Relaxed surfaces of YHf2N3 (C2/m)

Miller indices refer to the conventional cell with roughly a = 5.7 Å, b = 9.8 Å, c = 5.7 Å, beta = 109.5°. A slab's termination, or an adsorbate's site, needn't be the most stable one. Unless it was free, the lattice is the bulk crystal's, which may come from another functional.

A (10-1) slab with H added as an adsorbate (1 H, 16 Hf, 24 N and 8 Y atoms), relaxed in RPBE with the first 24 atoms held:
49
Lattice="6.6257 0 0 0 9.9057 0 0 0 22.4578" pbc="T T F"
Y 6.624 1.682 6.438
N 1.71 3.371 6.424
N 1.71 6.535 6.424
Y 6.624 8.224 6.438
N 1.782 0 6.497
N 4.836 0 6.475
N 4.918 3.365 6.5
N 4.918 6.541 6.5
Hf 3.316 1.647 6.609
Hf 3.316 8.259 6.609
Hf 3.315 4.953 6.657
Hf 6.61 4.953 6.66
N 3.346 1.604 8.665
N 3.346 8.302 8.665
N 6.57 1.599 8.756
N 3.406 4.953 8.762
N 6.52 4.953 8.769
N 6.57 8.307 8.756
Hf 1.594 0 8.853
Hf 4.992 0 8.864
Y 1.634 3.291 8.877
Hf 4.979 3.281 8.871
Y 1.634 6.615 8.877
Hf 4.979 6.625 8.871
Y 3.314 1.644 11.09
Hf 6.564 1.648 11.101
Hf 3.345 4.953 11.104
Hf 6.57 4.953 11.094
Y 3.314 8.262 11.09
Hf 6.564 8.258 11.101
N 1.526 0 11.211
N 5.045 0 11.196
N 4.991 3.351 11.221
N 4.991 6.555 11.221
N 1.593 3.346 11.294
N 1.593 6.559 11.294
Hf 1.595 0 13.319
Hf 1.625 3.302 13.341
Hf 1.625 6.604 13.341
N 0.031 1.61 13.409
N 0.031 8.295 13.409
Hf 4.901 0 13.534
N 3.203 1.59 13.513
Y 4.943 3.27 13.546
N 0.098 4.953 13.477
N 3.162 4.953 13.452
Y 4.943 6.635 13.546
N 3.203 8.315 13.513
H 5.071 0 15.455

A (10-1) slab with H added as an adsorbate (1 H, 16 Hf, 24 N and 8 Y atoms), relaxed in RPBE with the first 24 atoms held:
49
Lattice="6.6257 0 0 0 9.9057 0 0 0 22.4578" pbc="T T F"
Y 6.624 1.682 6.438
N 1.71 3.371 6.424
N 1.71 6.535 6.424
Y 6.624 8.224 6.438
N 1.782 0 6.497
N 4.836 0 6.475
N 4.918 3.365 6.5
N 4.918 6.541 6.5
Hf 3.316 1.647 6.609
Hf 3.316 8.259 6.609
Hf 3.315 4.953 6.657
Hf 6.61 4.953 6.66
N 3.346 1.604 8.665
N 3.346 8.302 8.665
N 6.57 1.599 8.756
N 3.406 4.953 8.762
N 6.52 4.953 8.769
N 6.57 8.307 8.756
Hf 1.594 0 8.853
Hf 4.992 0 8.864
Y 1.634 3.291 8.877
Hf 4.979 3.281 8.871
Y 1.634 6.615 8.877
Hf 4.979 6.625 8.871
Y 3.313 1.67 11.093
Hf 6.572 1.682 11.094
Hf 3.36 4.953 11.117
Hf 6.563 4.953 11.115
Y 3.313 8.236 11.093
Hf 6.571 8.223 11.095
N 1.528 0 11.213
N 5.041 0 11.224
N 4.993 3.358 11.238
N 4.993 6.547 11.238
N 1.588 3.333 11.276
N 1.588 6.572 11.276
Hf 1.622 0 13.31
Hf 4.951 0 13.325
Hf 1.618 3.309 13.325
N 3.11 4.952 13.338
Hf 1.618 6.596 13.325
N 0.145 4.952 13.364
N 0.008 1.597 13.461
N 3.229 1.588 13.54
N 0.008 8.308 13.461
N 3.229 8.317 13.54
Y 4.934 3.341 13.713
Y 4.934 6.563 13.713
H 4.925 4.952 15.342

A (131) slab (16 Hf, 24 N and 8 Y atoms), relaxed in RPBE:
48
Lattice="7.4033 0 0 2.988 8.87 0 0 0 22.4705" pbc="T T F"
Y 6.294 0.343 7.69
N 3.96 1.057 7.737
N 7.15 2.642 7.746
Y 4.821 3.353 7.688
N 5.585 5.638 7.676
N 4.186 8.469 7.689
N 2.526 4.094 7.759
N 8.53 6.94 7.758
Hf 1.858 1.856 7.867
Hf 7.827 4.816 7.878
Hf 3.342 6.28 7.918
Hf 6.29 7.751 7.901
N 1.863 1.909 9.926
N 7.859 4.777 9.939
N 6.219 0.387 10.026
N 4.796 3.257 10.016
N 3.266 6.245 10.019
N 6.383 7.801 10.01
Hf 4.104 1.109 10.108
Hf 6.975 2.562 10.11
Hf 2.639 4.052 10.125
Y 5.567 5.521 10.129
Hf 8.529 7.064 10.125
Y 4.071 8.505 10.13
Y 1.863 1.833 12.34
Hf 4.809 3.274 12.345
Y 7.771 4.817 12.342
Hf 3.295 6.287 12.346
Hf 6.246 0.36 12.363
N 4.131 1.082 12.444
Hf 6.363 7.776 12.36
N 6.954 2.538 12.461
N 2.668 4.093 12.452
N 5.478 5.561 12.532
N 8.541 7.082 12.454
N 4.071 8.429 12.545
Hf 7.047 2.588 14.57
Hf 2.592 4.058 14.553
Hf 5.511 5.522 14.592
Hf 4.076 8.482 14.603
N 6.39 0.411 14.733
N 4.807 3.399 14.712
N 3.408 6.244 14.711
N 6.188 7.696 14.724
Y 4.056 1.126 14.781
N 1.748 1.87 14.781
N 7.752 4.701 14.795
Y 8.516 6.985 14.782

A (131) slab with H added as an adsorbate (1 H, 16 Hf, 24 N and 8 Y atoms), relaxed in RPBE with the first 24 atoms held:
49
Lattice="7.4033 0 0 2.988 8.87 0 0 0 22.4705" pbc="T T F"
Y 6.294 0.343 6.44
Y 4.821 3.353 6.438
N 5.585 5.638 6.426
N 4.186 8.469 6.439
N 3.96 1.057 6.487
N 7.15 2.642 6.496
N 2.526 4.094 6.509
N 8.53 6.94 6.508
Hf 1.858 1.856 6.617
Hf 7.827 4.816 6.628
Hf 3.342 6.28 6.668
Hf 6.29 7.751 6.651
N 1.863 1.909 8.676
N 7.859 4.777 8.689
N 6.219 0.387 8.776
N 4.796 3.257 8.766
N 3.266 6.245 8.769
N 6.383 7.801 8.76
Hf 4.104 1.109 8.858
Hf 6.975 2.562 8.86
Hf 2.639 4.052 8.875
Y 5.567 5.521 8.879
Hf 8.529 7.064 8.875
Y 4.071 8.505 8.88
Hf 6.245 0.36 11.11
Y 1.869 1.859 11.095
Hf 4.782 3.288 11.107
Y 7.794 4.806 11.1
Hf 3.292 6.259 11.105
Hf 6.356 7.776 11.112
N 4.132 1.084 11.214
N 6.949 2.539 11.224
N 2.671 4.099 11.204
N 8.537 7.078 11.221
N 5.48 5.555 11.289
N 4.069 8.433 11.294
Hf 7.035 2.582 13.323
Hf 5.502 5.518 13.349
Hf 4.075 8.484 13.344
N 4.829 3.389 13.412
N 3.406 6.263 13.416
N 6.381 0.407 13.476
N 1.735 1.848 13.51
Hf 2.565 4.047 13.527
N 7.721 4.703 13.517
N 6.185 7.697 13.466
Y 4.048 1.128 13.558
Y 8.516 6.982 13.557
H 2.724 4.11 15.459

A (131) slab with H added as an adsorbate (1 H, 16 Hf, 24 N and 8 Y atoms), relaxed in RPBE with the first 24 atoms held:
49
Lattice="7.4033 0 0 2.988 8.87 0 0 0 22.4705" pbc="T T F"
Y 6.294 0.343 6.44
Y 4.821 3.353 6.438
N 5.585 5.638 6.426
N 4.186 8.469 6.439
N 3.96 1.057 6.487
N 7.15 2.642 6.496
N 2.526 4.094 6.509
N 8.53 6.94 6.508
Hf 1.858 1.856 6.617
Hf 7.827 4.816 6.628
Hf 3.342 6.28 6.668
Hf 6.29 7.751 6.651
N 1.863 1.909 8.676
N 7.859 4.777 8.689
N 6.219 0.387 8.776
N 4.796 3.257 8.766
N 3.266 6.245 8.769
N 6.383 7.801 8.76
Hf 4.104 1.109 8.858
Hf 6.975 2.562 8.86
Hf 2.639 4.052 8.875
Y 5.567 5.521 8.879
Hf 8.529 7.064 8.875
Y 4.071 8.505 8.88
Hf 6.243 0.358 11.127
Y 1.88 1.83 11.094
Hf 4.8 3.251 11.101
Y 7.778 4.832 11.103
Hf 3.275 6.294 11.093
Hf 6.373 7.786 11.123
N 4.139 1.078 11.228
N 6.96 2.548 11.212
N 2.667 4.093 11.229
N 8.539 7.086 11.236
N 5.469 5.545 11.282
N 4.073 8.428 11.279
Hf 7.059 2.589 13.313
Hf 2.592 4.057 13.324
Hf 5.501 5.521 13.333
N 6.146 7.666 13.349
Hf 4.074 8.476 13.332
N 6.437 0.44 13.359
N 1.765 1.87 13.541
N 4.805 3.379 13.459
N 7.748 4.719 13.546
N 3.392 6.248 13.468
Y 4.085 1.06 13.723
Y 8.48 7.047 13.721
H 7.778 8.494 15.352
